Relaxed crystal structures

Nb3Si (Pnma), relaxed in r2SCAN:
{"group": "Pnma", "cell": {"a": 6.15, "b": 8.293, "c": 5.343}, "sites": [["Nb", "4c", 0.0201, 0.25, 0.8797], ["Nb", "8d", 0.216, 0.0353, 0.3738], ["Si", "4c", 0.9095, 0.25, 0.4053]]}

Nb3Si (Cmcm), relaxed in r2SCAN:
{"group": "Cmcm", "cell": {"a": 3.458, "b": 9.751, "c": 8.133}, "sites": [["Nb", "4c", 0, 0.4581, 0.25], ["Nb", "8f", 0, 0.1419, 0.052], ["Si", "4c", 0, 0.7478, 0.25]]}

Nb3Si (I-42m), relaxed in r2SCAN:
{"group": "I-42m", "cell": {"a": 10.209, "c": 5.197}, "sites": [["Nb", "8i", 0.0856, 0.0856, 0.2395], ["Nb", "8f", 0.3549, 0, 0], ["Nb", "8i", 0.2149, 0.2149, 0.7585], ["Si", "8g", 0.2899, 0, 0.5]]}
